Relaxed surfaces of ZnWO4 (P2/c)

Miller indices refer to the conventional cell with roughly a = 4.7 Å, b = 5.7 Å, c = 4.9 Å, beta = 90.6°. A slab's termination, or an adsorbate's site, needn't be the most stable one. Unless it was free, the lattice is the bulk crystal's, which may come from another functional.

A (010) slab (16 O, 4 W and 4 Zn atoms), relaxed in r2SCAN:
24
Lattice="4.6747 0 0 -0.0479 4.9121 0 0 0 24.7703" pbc="T T F"
O 3.514 2.793 7.358
O 1.089 4.576 7.358
Zn 2.325 1.228 7.899
W -0.036 3.684 8.411
O 3.64 0.272 8.934
O 1.011 2.184 8.934
O 3.633 2.75 10.116
O 0.97 4.618 10.116
W -0.012 1.228 10.588
Zn 2.301 3.684 11.331
O 3.475 0.472 11.688
O 1.176 1.984 11.688
O 3.451 2.928 13.082
O 1.152 4.44 13.082
Zn 2.325 1.228 13.439
W -0.036 3.684 14.182
O 3.657 0.294 14.654
O 0.994 2.162 14.654
O 3.616 2.728 15.836
O 0.987 4.64 15.836
W -0.012 1.228 16.36
Zn 2.301 3.684 16.871
O 3.537 0.336 17.412
O 1.113 2.12 17.412
